Relaxed structures from a DFT study of a free-standing 1.1 nm thick (100) film of Mo (Im-3m); 7 atomic layers, with 10.1 Cl atoms/nm² adsorbed in an ordered layer on the top face

They can include metastable forms, forms that only their symmetry keeps from distorting, and reference structures, such as a clean host or a free molecule. Many lattices were held, and may come from another functional.

A film (1 Cl and 7 Mo atoms), relaxed in PBEsol:
8
Lattice="3.1541 0 0 0 3.1541 0 0 0 24.5" pbc="T T F"
Mo 0.021 0.004 7.732
Mo 1.592 1.581 9.086
Mo 0.01 0.005 10.69
Mo 1.581 1.583 12.223
Mo 0 0.009 13.778
Mo 1.569 1.586 15.343
Mo 3.152 0.014 16.839
Cl 0.05 0.042 19.06

A film (1 Cl and 7 Mo atoms), relaxed in PBEsol:
8
Lattice="3.1541 0 0 0 3.1541 0 0 0 24.5" pbc="T T F"
Mo 2.972 0.013 7.606
Mo 1.395 1.59 8.958
Mo 2.972 0.013 10.563
Mo 1.395 1.59 12.107
Mo 2.972 0.013 13.658
Mo 1.395 1.59 15.189
Mo 2.972 0.013 16.732
Cl 2.972 1.59 18.544

A film (1 Cl and 7 Mo atoms), relaxed in r2SCAN:
8
Lattice="3.1541 0 0 0 3.1541 0 0 0 24.5" pbc="T T F"
Mo 2.972 0.013 7.529
Mo 1.395 1.59 8.908
Mo 2.972 0.013 10.534
Mo 1.395 1.59 12.098
Mo 2.972 0.013 13.667
Mo 1.395 1.59 15.227
Mo 2.972 0.013 16.774
Cl 2.972 1.59 18.62

A film (1 Cl and 7 Mo atoms, net moment 0.7 μB), relaxed in r2SCAN:
8
Lattice="3.1541 0 0 0 3.1541 0 0 0 24.5" pbc="T T F"
Mo 2.972 0.013 7.529
Mo 1.395 1.59 8.909
Mo 2.972 0.013 10.531
Mo 1.395 1.59 12.098
Mo 2.972 0.013 13.667
Mo 1.395 1.59 15.229
Mo 2.972 0.013 16.774
Cl 2.972 1.59 18.619
